Relaxed structures from a DFT study of these cases:
- the reaction Zn* + TMEDA(g) → Zn(TMEDA)* (TMEDA = tetramethylethylenediamine) at a top Zn atom (originally bonded to 4 Cl) on δ-ZnCl2(100)
- the reaction Zn(TMEDA)* + 2 Cl* → Zn vacancy + ZnCl2(TMEDA)(g) (TMEDA = tetramethylethylenediamine) at a top Zn atom (originally bonded to 4 Cl) on δ-ZnCl2(100)
- the reaction Zn* + 2 Cl* → Zn vacancy + ZnCl2(g) at a top Zn atom (originally bonded to 4 Cl) on δ-ZnCl2(100)
- the reaction Zn* + 2 Cl* + TMEDA(g) → Zn vacancy + ZnCl2(TMEDA)(g) (TMEDA = tetramethylethylenediamine) at a top Zn atom (originally bonded to 4 Cl) on δ-ZnCl2(100)
- the vacancy left by removing a top Zn atom (originally bonded to 4 Cl) and 2 Cl on δ-ZnCl2(100)
- the etch reaction ZnCl2(s) + TMEDA(g) → ZnCl2(TMEDA)(g) (TMEDA = tetramethylethylenediamine) of bulk ZnCl2 (Pna21)
- a top Zn atom (originally bonded to 4 Cl) carrying 1 TMEDA (TMEDA = tetramethylethylenediamine) on δ-ZnCl2(100)

They can include metastable forms and reference structures, such as a clean host or a free molecule. Learned potentials proposed many of the starting structures, and made any amorphous part.

A slab (C6Cl48H16N2Zn24), relaxed in r2SCAN+rVV10 with the first 25 atoms held:
96
Lattice="14.2558 0 0 6.3256 12.7756 0 0 0 30" pbc="T T F"
Cl 6.195 4.799 6
Cl 2.006 2.344 6.452
Cl 12.91 4.214 7.251
Cl 17.442 6.959 7.283
Cl 15.6 10.086 7.442
Zn 5.166 5.854 7.519
Cl 10.482 6.869 7.508
Cl 8.412 10.094 7.647
Cl 7.174 0.684 7.755
Zn 14.795 3.113 7.762
Cl 14.066 0.387 8.644
Zn 17.054 8.763 8.643
Zn 15.07 12.024 8.582
Zn 12.102 5.801 8.713
Zn 9.831 8.683 8.748
Cl 10.554 0.621 8.873
Cl 4.771 3.65 9.021
Cl 8.427 3.988 9.052
Cl 6.236 7.026 9.148
Cl 18.858 10.069 9.106
Zn 7.963 11.846 9.054
Zn 6.776 2.445 9.185
Cl 13.71 7.322 9.242
Cl 11.514 10.148 9.256
Cl 3.399 0.429 9.473
Zn 18.565 12.203 9.762
Cl 15.333 3.521 9.91
Zn 3.097 2.54 10.21
Zn 7.932 5.905 10.168
Zn 13.266 9.264 10.369
Cl 11.477 4.498 10.479
Cl 16.589 7.698 10.625
Cl 14.718 11.057 10.589
Cl 9.375 7.59 10.691
Cl 7.595 10.705 10.992
Cl 6.27 1.282 11.108
Cl 18.709 12.532 12.018
Cl 7.177 5.253 12.211
Cl 14.504 5.674 12.33
Cl 5.456 8.46 12.256
Cl 9.316 2.074 12.41
Cl 3.504 3.086 12.392
Zn 12.373 4.942 12.506
Zn 17.493 8.198 12.63
Cl 13.287 9.079 12.622
Zn 8.603 11.341 12.916
Zn 7.215 1.467 13.181
Cl 10.738 11.774 13.253
Cl 1.067 0.394 13.605
Cl 11.011 6.419 13.57
Cl 16.429 9.974 13.551
Cl 12.622 3.04 13.711
Zn 18.058 11.482 13.945
Zn 2.583 1.989 14.144
Cl 3.259 6.489 14.145
Cl 8.531 9.351 14.091
Zn 10.543 2.323 14.267
Zn 6.424 8.569 14.277
Zn 7.723 4.87 14.391
Zn 15.45 5.568 14.384
Zn 12.529 7.901 14.368
Cl 13.615 12.43 14.459
Cl 6.356 3.08 14.576
Cl 5.289 10.326 15.289
Cl 10.935 0.35 15.355
Cl 15.703 3.574 15.404
Cl 9.554 4.012 15.491
Cl 6.811 6.675 15.518
Cl 4.037 1.272 15.701
Cl 14.1 6.868 15.681
Zn 11.286 11.804 15.725
Cl 11.719 9.427 15.79
H 7.836 11.434 16.084
H 2.013 0.216 16.763
H 7.005 1.16 16.843
H 8.928 9.406 16.777
H 14.408 11.783 16.836
C 8.243 11.93 16.963
N 9.557 11.346 17.288
H 13.549 10.345 17.413
N 12.458 12.153 17.542
C 9.303 9.937 17.648
C 13.732 11.4 17.596
C 6.464 0.808 17.719
H 5.561 1.402 17.828
H 7.545 11.78 17.797
H 10.208 9.439 17.978
H 3.702 0.351 18.266
H 8.554 9.894 18.45
C 10.135 12.055 18.446
H 7.089 0.929 18.611
H 14.189 11.53 18.584
H 11.702 10.608 18.72
C 11.592 11.691 18.652
H 9.568 11.815 19.357
H 11.954 12.115 19.597

A slab (C6Cl48H16N2Zn24), relaxed in r2SCAN+rVV10 with the first 25 atoms held:
96
Lattice="14.2558 0 0 6.3256 12.7756 0 0 0 30" pbc="T T F"
Cl 6.195 4.799 6
Cl 2.006 2.344 6.452
Cl 12.91 4.214 7.251
Cl 17.442 6.959 7.283
Cl 15.6 10.086 7.442
Zn 5.166 5.854 7.519
Cl 10.482 6.869 7.508
Cl 8.412 10.094 7.647
Cl 7.174 0.684 7.755
Zn 14.795 3.113 7.762
Cl 14.066 0.387 8.644
Zn 17.054 8.763 8.643
Zn 15.07 12.024 8.582
Zn 12.102 5.801 8.713
Zn 9.831 8.683 8.748
Cl 10.554 0.621 8.873
Cl 4.771 3.65 9.021
Cl 8.427 3.988 9.052
Cl 6.236 7.026 9.148
Cl 18.858 10.069 9.106
Zn 7.963 11.846 9.054
Zn 6.776 2.445 9.185
Cl 13.71 7.322 9.242
Cl 11.514 10.148 9.256
Cl 3.399 0.429 9.473
Zn 18.571 12.204 9.764
Cl 15.342 3.513 9.911
Zn 3.102 2.535 10.219
Zn 7.91 5.894 10.186
Zn 13.249 9.264 10.39
Cl 11.509 4.489 10.487
Cl 16.597 7.706 10.636
Cl 14.692 11.063 10.593
Cl 9.364 7.57 10.692
Cl 7.604 10.674 10.973
Cl 6.276 1.273 11.073
Cl 18.709 12.61 12.007
Cl 7.105 5.165 12.197
Cl 5.464 8.466 12.289
Cl 9.356 2.226 12.373
Cl 3.561 3.073 12.395
Cl 14.556 5.587 12.354
Zn 12.396 4.953 12.516
Zn 17.494 8.217 12.644
Cl 13.455 8.918 12.627
Zn 8.714 11.319 12.86
Cl 10.902 11.63 12.862
Zn 7.25 1.645 13.07
Cl 1.159 0.385 13.465
Cl 10.989 6.417 13.546
Cl 16.476 10.036 13.535
Cl 12.621 3.104 13.82
Zn 18.1 11.551 13.94
Zn 2.685 1.913 14.137
Cl 13.835 12.429 14.126
Cl 17.469 6.554 14.207
Cl 8.531 9.445 14.181
Zn 10.522 2.406 14.292
Zn 6.427 8.678 14.309
Zn 7.585 4.886 14.412
Zn 15.446 5.531 14.433
Zn 12.47 7.911 14.38
Cl 6.277 3.004 14.612
Zn 11.885 11.837 15.246
Cl 10.891 0.407 15.333
Cl 5.306 10.437 15.313
Cl 15.877 3.533 15.422
Cl 9.437 4.043 15.499
Cl 6.727 6.709 15.494
Cl 3.975 0.774 15.624
Cl 14.016 6.819 15.692
Cl 11.543 9.51 15.661
H 14.757 11.882 16.513
H 7.179 1.123 16.746
H 13.992 10.306 16.818
C 14.1 11.329 17.179
N 12.771 11.984 17.236
H 10.065 11.374 17.428
H 2.081 0.102 17.632
C 6.656 0.636 17.569
H 5.694 1.115 17.734
H 12.142 10.233 18.169
H 14.544 11.31 18.18
C 12.012 11.303 18.324
C 10.518 11.56 18.406
H 7.269 0.715 18.475
C 2.353 0.27 18.674
N 3.789 0.113 18.841
H 2.062 1.286 18.945
H 10.108 10.784 19.083
H 12.506 11.549 19.273
H 8.106 12.34 19.303
C 4.164 0.378 20.217
H 5.248 0.372 20.335
H 3.806 1.367 20.503
H 10.061 12.415 20.92

A slab (C6Cl48H16N2Zn24), relaxed in r2SCAN+rVV10 with the first 25 atoms held:
96
Lattice="14.2558 0 0 6.3256 12.7756 0 0 0 30" pbc="T T F"
Cl 6.195 4.799 6
Cl 2.006 2.344 6.452
Cl 12.91 4.214 7.251
Cl 17.442 6.959 7.283
Cl 15.6 10.086 7.442
Zn 5.166 5.854 7.519
Cl 10.482 6.869 7.508
Cl 8.412 10.094 7.647
Cl 7.174 0.684 7.755
Zn 14.795 3.113 7.762
Cl 14.066 0.387 8.644
Zn 17.054 8.763 8.643
Zn 15.07 12.024 8.582
Zn 12.102 5.801 8.713
Zn 9.831 8.683 8.748
Cl 10.554 0.621 8.873
Cl 4.771 3.65 9.021
Cl 8.427 3.988 9.052
Cl 6.236 7.026 9.148
Cl 18.858 10.069 9.106
Zn 7.963 11.846 9.054
Zn 6.776 2.445 9.185
Cl 13.71 7.322 9.242
Cl 11.514 10.148 9.256
Cl 3.399 0.429 9.473
Zn 18.571 12.204 9.764
Cl 15.343 3.511 9.912
Zn 3.104 2.535 10.223
Zn 7.908 5.892 10.187
Zn 13.251 9.264 10.388
Cl 11.512 4.486 10.485
Cl 16.599 7.706 10.636
Cl 14.692 11.065 10.592
Cl 9.362 7.568 10.691
Cl 7.61 10.674 10.975
Cl 6.277 1.274 11.073
Cl 18.707 12.611 12.006
Cl 7.099 5.159 12.197
Cl 5.47 8.466 12.286
Cl 9.355 2.232 12.372
Cl 3.565 3.072 12.399
Cl 14.559 5.588 12.354
Zn 12.4 4.949 12.513
Zn 17.499 8.222 12.641
Cl 13.451 8.924 12.625
Zn 8.704 11.331 12.868
Cl 10.894 11.654 12.877
Zn 7.249 1.651 13.07
Cl 1.154 0.405 13.446
Cl 10.99 6.414 13.536
Cl 16.475 10.039 13.531
Cl 12.623 3.103 13.82
Zn 18.098 11.553 13.94
Zn 2.676 1.925 14.145
Cl 13.833 12.438 14.132
Cl 17.474 6.561 14.206
Cl 8.532 9.459 14.191
Zn 10.523 2.406 14.29
Zn 6.428 8.682 14.308
Zn 7.585 4.887 14.412
Zn 15.451 5.537 14.432
Zn 12.474 7.902 14.373
Cl 6.276 3.003 14.62
Zn 11.873 11.835 15.235
Cl 10.886 0.409 15.332
Cl 5.307 10.439 15.308
Cl 15.896 3.549 15.434
Cl 9.438 4.048 15.494
Cl 6.735 6.714 15.493
Cl 3.944 0.774 15.647
Cl 11.549 9.505 15.65
Cl 14.01 6.809 15.69
H 14.745 11.889 16.514
H 7.182 1.114 16.78
H 13.996 10.309 16.832
C 14.092 11.336 17.183
N 12.755 11.974 17.23
H 10.048 11.44 17.375
C 6.623 0.623 17.577
H 5.664 1.122 17.683
H 9.249 9.343 17.896
H 12.117 10.215 18.148
H 14.531 11.333 18.187
C 11.987 11.285 18.306
C 10.493 11.606 18.36
H 7.187 0.703 18.513
H 10.333 12.659 18.608
C 9.61 9.409 18.924
H 10.548 8.831 18.994
N 9.741 10.801 19.308
H 12.467 11.54 19.26
H 8.879 8.927 19.576
C 10.164 10.954 20.685
H 11.132 10.475 20.913
H 10.241 12.015 20.93
H 9.416 10.507 21.342

A slab (C6Cl48H16N2Zn24), relaxed in r2SCAN+rVV10 with the first 25 atoms held:
96
Lattice="14.2558 0 0 6.3256 12.7756 0 0 0 30" pbc="T T F"
Cl 6.195 4.799 6
Cl 2.006 2.344 6.452
Cl 12.91 4.214 7.251
Cl 17.442 6.959 7.283
Cl 15.6 10.086 7.442
Zn 5.166 5.854 7.519
Cl 10.482 6.869 7.508
Cl 8.412 10.094 7.647
Cl 7.174 0.684 7.755
Zn 14.795 3.113 7.762
Cl 14.066 0.387 8.644
Zn 17.054 8.763 8.643
Zn 15.07 12.024 8.582
Zn 12.102 5.801 8.713
Zn 9.831 8.683 8.748
Cl 10.554 0.621 8.873
Cl 4.771 3.65 9.021
Cl 8.427 3.988 9.052
Cl 6.236 7.026 9.148
Cl 18.858 10.069 9.106
Zn 7.963 11.846 9.054
Zn 6.776 2.445 9.185
Cl 13.71 7.322 9.242
Cl 11.514 10.148 9.256
Cl 3.399 0.429 9.473
Zn 18.57 12.2 9.759
Cl 15.363 3.589 9.902
Zn 3.097 2.541 10.225
Zn 7.923 5.901 10.183
Zn 13.283 9.256 10.352
Cl 11.476 4.641 10.585
Cl 16.619 7.662 10.61
Cl 14.745 11.019 10.597
Cl 9.358 7.586 10.708
Cl 7.424 10.621 10.899
Cl 6.274 1.292 11.099
Cl 18.758 12.494 12.016
Cl 7.199 5.093 12.202
Cl 5.514 8.36 12.265
Cl 9.35 1.923 12.387
Cl 3.37 2.889 12.472
Cl 14.525 5.842 12.511
Cl 12.721 9.219 12.536
Zn 12.43 5.034 12.617
Zn 17.537 8.085 12.632
Cl 10.49 11.932 12.582
Zn 8.405 11.107 12.858
Zn 7.245 1.441 13.155
Cl 16.451 9.9 13.495
Cl 12.689 3.015 13.637
Zn 3.248 0.978 13.651
Cl 1.11 0.153 13.846
Cl 11.171 6.404 13.936
Zn 18.132 11.361 13.9
Cl 3.355 6.41 14.131
Cl 8.603 9.239 14.111
Zn 10.656 2.248 14.188
Zn 6.48 8.452 14.291
Cl 13.474 12.258 14.255
Zn 7.687 4.738 14.395
Zn 12.673 8.052 14.455
Cl 6.318 2.925 14.623
Zn 15.506 5.564 14.594
Cl 11.027 0.268 15.294
Cl 5.32 10.204 15.28
Cl 9.534 3.839 15.444
Cl 6.847 6.552 15.528
Cl 4.11 0.777 15.742
Cl 15.673 3.703 15.659
Cl 14.416 7.349 15.685
Cl 11.677 9.627 15.832
H 14.917 11.058 16.118
Zn 12.005 11.913 16.23
H 8.407 0.688 16.309
C 14.645 10.994 17.169
C 8.044 0.612 17.329
H 14.178 10.027 17.35
H 7.334 1.42 17.511
H 9.021 11.204 17.476
N 13.698 12.082 17.507
H 15.549 11.087 17.781
H 10.043 9.808 17.851
H 8.892 0.703 18.017
C 9.747 10.8 18.181
N 10.92 11.688 18.22
H 3.262 0.531 18.306
H 4.924 0.975 18.639
H 12.182 10.084 18.624
C 4.173 0.202 18.797
C 13.254 11.933 18.915
C 12.001 11.088 19.015
H 9.283 10.729 19.173
H 6.74 0.153 19.317
H 14.059 11.492 19.512
H 3.984 0.091 19.873
H 11.705 10.992 20.07
